Relaxed surfaces of Ca2Cu2Sn3 (Cmcm)

Miller indices refer to the conventional cell with roughly a = 4.6 Å, b = 19.6 Å, c = 7.2 Å. A slab's termination, or an adsorbate's site, needn't be the most stable one. Unless it was free, the lattice is the bulk crystal's, which may come from another functional.

A (112) slab (16 Ca, 16 Cu and 24 Sn atoms), relaxed in r2SCAN:
56
Lattice="10.0593 0 0 -2.0864 11.4638 0 0 0 25.2822" pbc="T T F"
Sn 8.251 4.192 7.649
Sn -0.168 10.533 8.028
Ca 9.317 0.983 8.093
Sn 7.5 9.054 8.144
Ca 5.877 6.102 8.201
Cu 4.978 9.392 8.166
Sn 6.105 0.247 8.457
Sn 0.75 3.962 8.704
Ca 0.14 7.177 8.664
Ca 3.191 1.789 8.822
Cu 3.034 5.107 8.951
Cu 6.691 2.751 9.093
Sn 3.305 7.643 9.145
Cu 2.027 10.044 9.393
Sn 4.804 3.908 10.595
Cu 5.389 1.343 10.716
Sn 7.247 7.624 10.657
Sn 0.796 2.192 10.969
Ca 4.84 9.646 11.025
Sn 8.075 1.348 11.112
Ca 8.145 4.528 11.118
Cu 4.988 6.462 11.171
Cu 2.014 8.386 11.322
Ca -1.103 10.444 11.307
Ca 2.045 5.133 11.669
Sn -0.287 7.326 11.876
Sn 2.093 10.969 12.002
Cu 3.262 2.084 12.094
Cu 4.711 4.859 13.188
Sn 3.793 7.438 13.28
Sn 6.174 11.081 13.406
Ca 5.928 1.811 13.614
Ca 6.989 7.963 13.975
Cu 3.873 10.021 13.96
Cu 2.985 0.481 14.112
Ca -0.172 2.415 14.165
Sn -0.102 5.595 14.171
Sn 7.177 4.752 14.313
Ca 1.047 8.761 14.257
Cu 2.584 5.6 14.566
Sn -1.36 10.783 14.625
Sn 3.169 3.036 14.687
Cu 3.86 8.363 15.89
Sn 2.582 10.764 16.137
Cu 1.282 4.192 16.189
Cu 4.938 1.836 16.331
Ca 4.782 5.154 16.46
Sn 7.223 2.982 16.578
Ca 5.747 11.23 16.618
Sn 1.868 6.697 16.825
Ca 2.096 0.842 17.081
Cu 0.909 9.015 17.116
Sn -1.613 9.353 17.138
Ca 8.715 5.96 17.19
Sn 6.054 7.874 17.254
Sn -0.278 2.751 17.633

A (151) slab (16 Ca, 16 Cu and 24 Sn atoms), relaxed in r2SCAN with the first 24 atoms held:
56
Lattice="8.5329 0 0 -2.384 13.7588 0 0 0 25.5539" pbc="T T F"
Sn 2.824 13.298 11.039
Sn 3.445 8.97 11.14
Ca 6.437 2.487 11.233
Cu 3.278 1.516 11.265
Ca 3.401 5.433 11.424
Ca 0.364 8.138 11.378
Cu 0.487 12.055 11.538
Ca 5.86 11.084 11.57
Sn 0.32 4.601 11.663
Sn 0.941 0.273 11.763
Sn 5.816 7.911 12.214
Cu 2.701 11.065 12.541
Cu 4.753 13.551 13.013
Sn 4.022 2.946 13.34
Sn 0.364 10.584 13.791
Sn 0.986 6.256 13.891
Cu -1.565 12.561 14.016
Ca 1.594 13.532 13.984
Ca 6.437 5.424 14.13
Ca 0.941 2.719 14.176
Ca 3.401 8.37 14.321
Cu 6.56 9.341 14.289
Sn 6.393 1.886 14.414
Sn 4.631 11.318 14.515
Sn 0.285 8.255 7.745
Sn 7.919 2.022 8.306
Sn 5.752 11.689 8.272
Ca 0.797 4.915 8.444
Cu 5.962 3.668 8.667
Cu 4.215 5.372 8.745
Sn 2.794 7.504 8.734
Ca 5.79 8.475 8.69
Ca 2.062 0.065 8.78
Ca 2.747 10.953 8.789
Cu 5.411 1.186 8.993
Sn 3.449 2.895 8.951
Sn -0.33 10.647 9.322
Cu 5.145 13.676 9.811
Sn 6.597 5.78 10.182
Cu 1.162 2.509 10.359
Cu 0.143 8.348 15.195
Sn 3.241 5.077 15.372
Cu 2.309 10.94 15.742
Sn 1.635 0.21 16.232
Sn 6.389 7.962 16.603
Cu 4.427 9.671 16.561
Sn 7.044 3.353 16.82
Cu 5.623 5.485 16.809
Ca -0.757 10.792 16.774
Ca 4.708 13.663 16.765
Ca 4.048 2.382 16.864
Cu 3.876 7.189 16.886
Ca 0.509 5.941 17.11
Sn 1.919 8.835 17.247
Sn 1.702 12.927 17.282
Sn 1.021 2.602 17.808

A (041) slab (12 Ca, 12 Cu and 18 Sn atoms), relaxed in r2SCAN with the first 18 atoms held:
42
Lattice="4.5812 0 0 -2.2906 17.4137 0 0 0 26.7084" pbc="T T F"
Ca 2.291 14.138 10.92
Ca 0 0.956 11.1
Ca 0 4.996 11.559
Ca 0 9.228 11.739
Sn 2.291 7.05 12.442
Cu 2.291 11.495 12.472
Sn 2.291 2.531 12.686
Sn 0 12.881 12.768
Cu 0 15.653 12.76
Cu 2.291 13.665 13.949
Sn 2.291 16.437 13.941
Sn 2.291 9.373 14.023
Cu 2.291 0.409 14.236
Sn 2.291 4.854 14.266
Ca 0 2.676 14.97
Ca 0 6.908 15.149
Ca 0 10.948 15.609
Ca 0 15.18 15.788
Ca 2.29 16.23 7.72
Ca -0.001 3.763 7.928
Sn 2.289 1.159 8.082
Sn -0.001 13.912 8.356
Sn 0 7.041 8.798
Cu 0 9.632 9.064
Cu 2.291 5.821 9.362
Cu 2.291 8.26 9.507
Sn 2.29 10.848 9.829
Sn 2.289 3.309 9.968
Sn 0 16.289 10.091
Cu -0.001 12.022 10.158
Sn 2.291 13.029 16.617
Cu 2.291 17.296 16.551
Sn 2.292 8.595 16.741
Sn 2.291 1.056 16.879
Cu 2.29 3.644 17.201
Cu 2.29 6.083 17.346
Cu 0 2.272 17.644
Sn 0 4.863 17.91
Sn 2.291 15.406 18.352
Sn 2.292 10.745 18.627
Ca 0.001 8.141 18.78
Ca 0 13.088 18.989

A (171) slab (20 Ca, 20 Cu and 30 Sn atoms), relaxed in r2SCAN with the first 24 atoms held:
70
Lattice="8.5329 0 0 0.0756 16.7013 0 0 0 26.1161" pbc="T T F"
Cu 2.049 6.831 11.241
Sn 5.252 11.029 11.257
Ca 5.208 7.794 11.369
Sn 8.244 5.522 11.527
Cu 3.855 2.468 11.806
Ca 2.171 10.668 12.043
Sn 7.623 9.807 12.141
Sn 2.216 14.204 12.345
Ca 7.667 13.343 12.443
Cu 5.907 4.842 12.681
Sn 1.518 1.788 12.959
Ca 4.631 16.217 13.118
Cu 7.714 0.479 13.246
Sn 4.586 12.982 13.23
Cu 8.122 3.7 13.508
Sn 2.793 7.899 13.523
Ca 2.748 4.663 13.636
Sn 5.785 2.392 13.794
Cu 1.471 16.039 14.073
Ca 8.244 7.537 14.31
Sn 5.163 6.677 14.408
Sn 8.289 11.073 14.612
Ca 5.208 10.213 14.71
Cu 3.448 1.711 14.948
Sn 2.987 0.418 7.51
Sn 7.246 3.646 7.525
Ca 6.959 0.472 7.736
Ca 4.229 3.435 7.979
Sn 6.694 7.797 8.418
Sn 1.122 2.498 8.593
Ca 0.871 5.792 8.565
Sn 7.636 14.123 8.772
Cu 4.195 6.824 8.924
Cu 4.768 9.383 9.058
Ca 7.946 10.697 9.074
Sn 2.25 8.551 9.159
Cu 6.327 5.388 9.377
Cu 3.038 11.032 9.414
Sn 1.552 13.096 9.77
Ca 4.596 14.003 9.898
Sn 4.501 0.746 9.992
Ca 1.492 16.508 10.365
Cu 8.492 7.968 10.512
Ca 7.075 2.652 10.79
Sn 3.995 4.908 10.751
Cu 1.652 3.601 10.949
Sn 6.954 16.07 10.882
Ca 2.11 12.993 15.233
Sn 7.51 15.422 15.152
Cu 5.178 14.049 15.556
Cu 5.749 0.645 15.711
Sn 2.016 9.647 15.837
Sn 0.326 4.719 15.922
Ca 0.37 1.498 15.966
Sn 3.315 15.94 16.022
Cu 7.402 12.976 16.233
Ca 5.83 4.294 16.494
Sn 2.841 3.613 16.748
Cu 0.937 15.108 16.785
Ca 2.789 6.777 16.893
Sn 5.79 7.73 17.025
Cu 4.355 9.84 17.35
Sn 5.154 12.295 17.601
Ca 7.822 10.239 17.71
Cu 2.576 11.498 17.669
Cu 3.122 13.93 17.67
Sn 4.241 1.313 17.775
Sn 8.289 6.799 17.897
Ca 6.363 15.167 18.074
Sn 0.639 13.113 18.371

A (171) slab (20 Ca, 20 Cu and 30 Sn atoms), relaxed in r2SCAN with the first 24 atoms held:
70
Lattice="8.5329 0 0 0.0756 16.7013 0 0 0 26.1496" pbc="T T F"
Ca 3.978 0.484 11.067
Sn 7.09 14.914 11.225
Cu 2.701 11.859 11.504
Ca 0.941 3.358 11.741
Sn 6.393 2.498 11.839
Sn 0.986 6.894 12.043
Ca 6.437 6.033 12.141
Cu 4.753 14.233 12.379
Sn 0.364 11.179 12.657
Ca 3.401 8.908 12.816
Sn 3.356 5.672 12.928
Cu 6.56 9.871 12.944
Sn 1.563 0.589 13.221
Cu 6.968 13.092 13.206
Ca 1.594 14.055 13.334
Sn 4.631 11.783 13.492
Cu 0.242 8.729 13.771
Ca 7.015 0.227 14.008
Sn 4.009 16.068 14.106
Sn 7.059 3.763 14.31
Ca 3.978 2.903 14.408
Cu 2.294 11.103 14.646
Sn 6.437 8.048 14.924
Ca 0.941 5.777 15.082
Sn 5.824 13.208 7.389
Ca 2.809 12.454 7.899
Sn 5.486 0.437 8.126
Ca 8.301 15.3 8.236
Sn 8.221 12.107 8.253
Sn 6.402 6.804 8.593
Cu 3.554 2.054 8.714
Ca 6.866 3.318 8.73
Cu 3.003 16.266 8.672
Sn 1.015 1.318 8.879
Cu 1.826 3.758 9.102
Cu 5.072 14.854 9.285
Sn 0.359 5.833 9.453
Ca 3.368 6.799 9.59
Sn 3.391 10.009 9.727
Ca 0.313 9.314 9.847
Cu 7.3 0.655 10.247
Ca 5.849 11.985 10.511
Sn 2.79 14.303 10.45
Sn 4.128 3.891 10.596
Sn 5.796 8.772 10.632
Cu 0.46 12.98 10.662
Cu 0.955 16.197 10.928
Cu 4.039 6.765 15.222
Cu 4.535 9.983 15.487
Sn 7.732 14.19 15.517
Sn 0.791 2.37 15.554
Ca 7.678 10.977 15.639
Sn 2.205 8.659 15.7
Cu 6.152 5.606 15.903
Ca 4.682 13.648 16.303
Sn 1.604 12.953 16.423
Ca 1.627 16.163 16.56
Sn 4.56 0.428 16.696
Cu 8.456 8.108 16.865
Cu 3.093 2.503 17.047
Sn 3.904 4.943 17.27
Ca 6.586 2.943 17.42
Cu 1.365 4.207 17.436
Cu 1.991 6.696 17.478
Sn 7.125 16.159 17.557
Ca 5.226 7.663 17.914
Sn 5.307 10.855 17.897
Sn 7.966 5.824 18.024
Ca 2.185 10.508 18.25
Sn 7.703 9.754 18.761

A (172) slab (24 Ca, 24 Cu and 36 Sn atoms), relaxed in r2SCAN with the first 33 atoms held:
84
Lattice="11.6522 0 0 0.956 13.9311 0 0 0 26.8926" pbc="T T F"
Sn 1.557 2.192 11.383
Sn 4.737 12.181 11.422
Sn 4.292 7.831 11.49
Cu 5.704 5.451 11.641
Cu 6.904 8.48 11.601
Sn 7.871 1.75 11.82
Sn 8.317 6.1 11.752
Sn 11.051 11.74 11.859
Ca 7.894 12.259 11.943
Cu 1.68 7.935 12.14
Ca 10.118 8.677 12.346
Ca 10.54 3.241 12.886
Cu 7.326 3.984 13.092
Ca 2.068 13.59 13.289
Sn 9.607 0.179 13.373
Sn 1.135 10.168 13.412
Sn 0.689 5.818 13.48
Cu 2.102 3.439 13.631
Cu 3.301 6.467 13.591
Sn 4.714 4.088 13.742
Sn 7.449 9.727 13.849
Sn 5.225 13.669 13.81
Ca 4.292 10.247 13.933
Cu 9.729 5.922 14.13
Ca 6.515 6.665 14.336
Ca 6.938 1.228 14.876
Cu 3.724 1.971 15.082
Ca 10.118 11.578 15.279
Sn 9.185 8.156 15.403
Sn 6.961 12.097 15.363
Sn 8.739 3.806 15.47
Cu 10.152 1.426 15.621
Cu 11.351 4.455 15.581
Sn 2.948 5.738 7.669
Sn 4.002 9.829 7.831
Sn 5.314 1.621 7.891
Ca 2.34 2.673 7.97
Cu 2.546 11.933 8.139
Cu 1.346 9.625 8.23
Ca 6.038 12.259 8.437
Sn 11.668 11.833 8.506
Ca 5.966 7.26 8.849
Sn 5.063 4.25 9.124
Cu 2.959 7.839 9.109
Cu 10.523 9.655 9.177
Sn 7.493 0.456 9.254
Cu 9.237 11.921 9.324
Ca 8.243 3.814 9.487
Sn 7.936 9.686 9.471
Sn 11.507 3.802 9.59
Sn 3.348 13.9 9.6
Sn 12.097 7.65 9.744
Cu 9.374 7.523 9.842
Ca 10.617 0.667 10.042
Cu 5.383 9.913 10.258
Ca 2.307 10.472 10.618
Ca 2.542 5.207 10.958
Cu 10.859 5.805 11.132
Ca 4.744 1.819 11.362
Sn 1.076 2.037 15.598
Sn 1.791 11.535 15.836
Sn 3.934 7.725 15.944
Ca 0.715 8.107 15.897
Cu 6.221 4.027 16.158
Ca 2.919 4.73 16.236
Cu 12.533 13.752 16.618
Ca 4.237 13.283 16.875
Ca 6.477 9.329 17.172
Cu 7.816 2.214 17.34
Sn 5.107 2.019 17.416
Cu 7.64 13.828 17.389
Cu 2.59 2.243 17.692
Sn 5.626 6.085 17.664
Ca 8.847 6.056 17.723
Sn 3.274 10.025 17.714
Cu 8.922 11.824 17.812
Sn 9.281 0.143 17.945
Sn 9.559 9.364 18.015
Sn 0.39 5.606 18.055
Ca 11.18 2.593 18.272
Ca 11.984 11.438 18.668
Ca 3.059 7.184 19.191
Sn 11.689 8.169 19.408
Sn 2.466 4.044 19.547

A (010) slab (8 Ca, 8 Cu and 12 Sn atoms), relaxed in r2SCAN with the first 14 atoms held:
28
Lattice="4.5812 0 0 0 7.1988 0 0 0 32.8036" pbc="T T F"
Sn 0 0.395 12.755
Sn 0 3.205 12.755
Ca 2.291 5.399 13.18
Ca 2.291 1.8 15.073
Sn 0 3.994 15.499
Sn 0 6.804 15.499
Ca 2.291 5.399 17.305
Cu 0 0.487 17.974
Cu 0 3.112 17.974
Sn 2.291 1.8 18.509
Sn 0 5.399 19.54
Cu 2.291 4.087 20.075
Cu 2.291 6.712 20.075
Ca 0 1.8 20.743
Ca 0 5.399 7.565
Cu 2.291 0.481 8.424
Cu 2.291 3.118 8.424
Sn 0 1.8 8.501
Sn 2.291 5.399 9.708
Cu 0 4.049 10.226
Cu 0 6.749 10.226
Ca 2.291 1.8 11.004
Sn 2.291 0.386 22.561
Sn 2.291 3.213 22.561
Ca 0 5.399 22.934
Ca 0 1.8 24.797
Sn 2.291 4.016 25.307
Sn 2.291 6.782 25.307

A (110) slab (12 Ca, 12 Cu and 18 Sn atoms), relaxed in r2SCAN:
42
Lattice="7.1988 0 0 0 10.0593 0 0 0 27.9715" pbc="T T F"
Ca 1.8 2.271 7.732
Sn 1.8 5.468 8.146
Ca 5.399 4.364 8.197
Sn 0.392 9.302 8.835
Sn 3.208 9.302 8.835
Cu 3.953 6.826 9.109
Cu 6.846 6.826 9.109
Sn 4.002 1.871 9.786
Sn 6.796 1.871 9.786
Cu 0.495 4.361 10.278
Cu 3.104 4.361 10.278
Sn 5.399 5.78 10.988
Ca 1.8 7.059 11.034
Ca 5.399 9.147 11.358
Ca 1.8 0.969 11.941
Ca 5.399 3.05 12.488
Sn 1.8 4.293 12.661
Cu 4.051 5.735 13.273
Cu 6.747 5.735 13.273
Sn 0.381 8.213 13.668
Sn 3.219 8.213 13.668
Sn 3.98 0.804 14.304
Sn 6.818 0.804 14.304
Cu 0.452 3.281 14.699
Cu 3.147 3.281 14.699
Sn 5.399 4.723 15.31
Ca 1.8 5.966 15.484
Ca 5.399 8.047 16.031
Ca 1.8 9.929 16.614
Ca 5.399 1.957 16.938
Sn 1.8 3.236 16.984
Cu 4.095 4.655 17.693
Cu 6.704 4.655 17.693
Sn 0.403 7.145 18.186
Sn 3.196 7.145 18.186
Cu 0.353 2.19 18.862
Cu 3.246 2.19 18.862
Sn 3.991 9.774 19.137
Sn 6.807 9.774 19.137
Sn 5.399 3.548 19.826
Ca 1.8 4.652 19.775
Ca 5.399 6.745 20.24

A (011) slab (32 Ca, 32 Cu and 48 Sn atoms), relaxed in r2SCAN with the first 42 atoms held:
112
Lattice="9.1624 0 0 0 20.8709 0 0 0 28.5341" pbc="T T F"
Cu 2.291 5.02 12.035
Cu 6.872 5.02 12.035
Sn 2.291 2.393 12.061
Sn 6.872 2.393 12.061
Ca 2.291 8.073 12.311
Ca 6.872 8.073 12.311
Sn 0 17.378 12.727
Sn 4.581 17.378 12.727
Sn 0 13.101 12.802
Sn 4.581 13.101 12.802
Sn 0 10.253 13.007
Sn 4.581 10.253 13.007
Sn 0 5.976 13.082
Sn 4.581 5.976 13.082
Ca 2.291 15.281 13.497
Ca 6.872 15.281 13.497
Sn 2.291 0.09 13.748
Sn 6.872 0.09 13.748
Cu 2.291 18.333 13.774
Cu 6.872 18.333 13.774
Ca 0 2.751 14.267
Ca 4.581 2.751 14.267
Cu 2.291 5.926 14.499
Cu 6.872 5.926 14.499
Cu 0 8.234 14.688
Cu 4.581 8.234 14.688
Ca 2.291 11.409 14.92
Ca 6.872 11.409 14.92
Sn 0 14.07 15.439
Sn 4.581 14.07 15.439
Cu 0 16.697 15.413
Cu 4.581 16.697 15.413
Ca 0 19.75 15.69
Ca 4.581 19.75 15.69
Sn 2.291 8.184 16.105
Sn 6.872 8.184 16.105
Sn 2.291 3.907 16.18
Sn 6.872 3.907 16.18
Sn 2.291 1.059 16.385
Sn 6.872 1.059 16.385
Sn 2.291 17.653 16.461
Sn 6.872 17.653 16.461
Ca 0 0.412 7.704
Cu 1.296 3.295 8.156
Cu 7.866 3.295 8.156
Cu 0 5.333 8.174
Ca 2.273 8.846 8.188
Ca 6.89 8.846 8.188
Sn 0 11.39 8.213
Sn 4.581 11.369 8.221
Cu 4.581 6.423 8.383
Sn 2.225 19.439 9.137
Sn 6.938 19.439 9.137
Ca 0 17.256 9.174
Ca 4.581 17.296 9.168
Sn 2.58 1.383 9.327
Sn 6.583 1.383 9.327
Sn 2.256 5.752 9.293
Sn 6.907 5.752 9.293
Cu 0 13.609 9.517
Cu 4.581 13.582 9.541
Sn 2.297 15.121 9.945
Sn 6.866 15.121 9.945
Ca 4.581 3.733 10.233
Cu 0 6.914 10.18
Sn 4.581 9.405 10.309
Sn 0 9.457 10.318
Ca 0 3.771 10.545
Cu 4.581 6.827 10.657
Ca 2.292 11.873 10.762
Ca 6.871 11.873 10.762
Cu 0 15.186 11.292
Cu 4.581 15.192 11.289
Cu 2.299 17.893 11.302
Cu 6.863 17.893 11.302
Ca 4.581 20.479 11.385
Ca 0 20.497 11.471
Ca 0 6.01 16.752
Ca 4.581 6.036 16.824
Cu 0 9.436 16.804
Cu 4.581 9.42 16.854
Sn 0 11.952 17.313
Sn 4.581 11.954 17.301
Ca 2.302 14.606 17.81
Ca 6.861 14.606 17.81
Cu 4.581 17.164 17.866
Cu 0 17.388 17.898
Cu 2.257 19.822 17.892
Cu 6.905 19.822 17.892
Ca 4.581 2.291 18.177
Ca 0 2.224 18.51
Cu 2.336 7.253 18.734
Cu 6.826 7.253 18.734
Sn 2.03 4.72 18.979
Sn 7.132 4.72 18.979
Ca 2.288 10.492 19.07
Ca 6.875 10.492 19.07
Sn 0 8.131 19.231
Sn 4.581 19.897 19.183
Sn 4.581 8.31 19.305
Sn 0 19.93 19.303
Cu 2.357 0.575 19.62
Cu 6.806 0.575 19.62
Sn 0 12.894 20.003
Sn 4.581 12.874 20.007
Sn 0 15.699 19.997
Sn 4.581 15.682 20.064
Ca 2.295 17.84 20.152
Ca 6.868 17.84 20.152
Ca 4.581 5.486 20.81
Sn 2.875 2.721 20.944
Sn 6.287 2.721 20.944

A (132) slab (16 Ca, 16 Cu and 24 Sn atoms), relaxed in r2SCAN with the first 24 atoms held:
56
Lattice="11.6522 0 0 5.4035 10.6756 0 0 0 24.886" pbc="T T F"
Cu 14.953 6.735 10.562
Sn 7.871 1.698 10.676
Sn 12.341 6.092 10.7
Cu 7.326 4.245 11.025
Ca 10.54 3.479 11.11
Ca 6.515 7.197 11.179
Cu 9.729 6.431 11.265
Sn 4.714 4.584 11.589
Sn 9.185 8.978 11.613
Cu 2.102 3.94 11.728
Ca 12.341 9.244 12.067
Sn 15.498 8.731 12.182
Sn 9.607 0.819 12.704
Ca 1.112 0.306 12.819
Cu 11.351 5.61 13.159
Sn 4.269 0.572 13.273
Sn 8.739 4.966 13.297
Cu 3.724 3.119 13.621
Ca 6.938 2.353 13.707
Ca 14.565 6.071 13.776
Cu 6.127 5.305 13.861
Sn 12.764 3.458 14.186
Sn 5.582 7.852 14.21
Cu 10.152 2.815 14.324
Sn 6.208 5.621 6.776
Ca 8.187 2.847 7.719
Sn 11.394 2.794 7.797
Sn 4.294 7.283 8.209
Cu 6.819 7.804 8.27
Ca 2.489 4.629 8.514
Sn 12.606 10.497 8.612
Ca 10.4 8.213 8.743
Cu 10.814 5.103 8.796
Sn 8.335 5.738 9.005
Cu 5.666 5.016 9.256
Cu 13.549 8.197 9.315
Ca 15.898 10.488 9.295
Sn 7.639 9.935 9.37
Sn 1.472 1.948 9.91
Ca 4.697 1.507 10.207
Ca 8.756 8.043 14.679
Sn 11.981 7.602 14.976
Sn 11.218 10.29 15.516
Cu 11.557 1.353 15.571
Cu 7.788 4.534 15.63
Ca 14.611 9.737 15.591
Sn 5.119 3.812 15.881
Ca 3.053 1.337 16.143
Cu 2.639 4.447 16.09
Sn 6.251 9.728 16.274
Ca 10.964 4.921 16.372
Cu 6.634 1.746 16.616
Sn 9.159 2.267 16.677
Sn 13.712 6.756 17.089
Ca 5.267 6.703 17.167
Sn 7.245 3.929 18.11

A (133) slab (24 Ca, 24 Cu and 36 Sn atoms), relaxed in r2SCAN with the first 34 atoms held:
84
Lattice="11.9652 0 0 4.072 13.3569 0 0 0 26.9634" pbc="T T F"
Cu 11.168 8.802 11.23
Sn 10.291 11.348 11.301
Sn 9.527 0.703 11.368
Sn 11.773 2.456 11.553
Sn 3.116 5.168 11.62
Cu 14.203 7.714 11.691
Sn 4.264 9.387 11.714
Cu 4.869 3.14 11.881
Ca 11.936 5.667 11.939
Ca 4.847 12.845 12.259
Ca 5.928 6.83 12.683
Ca 6.732 0.651 13.003
Cu 1.834 3.178 13.062
Sn 6.511 10.288 13.228
Sn 3.587 1.15 13.322
Cu 8.537 11.961 13.251
Sn 6.896 3.862 13.39
Sn 9.142 5.615 13.574
Sn 12.45 8.327 13.641
Cu 11.572 10.873 13.712
Sn 13.599 12.546 13.735
Cu 2.238 6.299 13.902
Ca 9.305 8.826 13.96
Ca 10.109 2.647 14.28
Ca 3.297 9.989 14.705
Ca 4.101 3.81 15.024
Cu 11.168 6.337 15.083
Sn 11.773 0.09 15.249
Cu 1.834 1.763 15.273
Sn 12.922 4.309 15.343
Sn 4.264 7.021 15.411
Sn 6.511 8.774 15.595
Cu 4.869 0.675 15.733
Sn 9.819 11.486 15.662
Sn 12.48 12.552 7.002
Sn 9.238 3.633 7.354
Cu 8.105 1.487 8.185
Ca 10.377 6.667 8.338
Cu 13.783 10.787 8.397
Ca 9.416 13.177 8.435
Ca 11.092 0.555 8.551
Sn 11.041 10.216 8.589
Sn 5.989 3.063 8.779
Sn 11.696 3.813 8.972
Sn 7.166 6.343 9.091
Sn 4.335 10.743 9.137
Sn 6.273 12.86 9.148
Ca 4.124 7.377 9.157
Sn 13.084 8.247 9.289
Cu 13.409 5.697 9.522
Cu 12.077 12.674 9.612
Ca 2.66 2.539 9.896
Ca 7.492 9.845 10.134
Cu 7.067 1.411 10.386
Cu 5.442 4.954 10.408
Ca 8.744 3.852 10.716
Cu 7.934 12.841 11.127
Sn 9.021 7.194 11.187
Ca 13.47 10.718 11.251
Ca 6.639 12.116 15.713
Sn 7.016 2.283 15.776
Cu 12.175 9.993 15.836
Ca 7.293 5.625 16.247
Cu 10.595 4.523 16.555
Cu 8.97 8.066 16.577
Ca 12.617 12.989 16.829
Ca 13.377 6.938 17.068
Cu 2.629 3.78 17.441
Cu 8.032 10.16 17.351
Sn 2.954 1.23 17.674
Ca 11.913 2.1 17.806
Sn 13.837 9.974 17.815
Sn 3.809 12.091 17.826
Sn 8.871 3.134 17.873
Sn 4.341 5.664 17.992
Sn 10.048 6.414 18.185
Ca 4.945 8.922 18.413
Sn 9.068 12.618 18.375
Ca 10.694 9.657 18.528
Ca 5.661 2.81 18.626
Cu 6.326 12.047 18.566
Cu 7.932 7.99 18.778
Sn 6.799 5.844 19.61
Sn 7.629 10.282 19.961
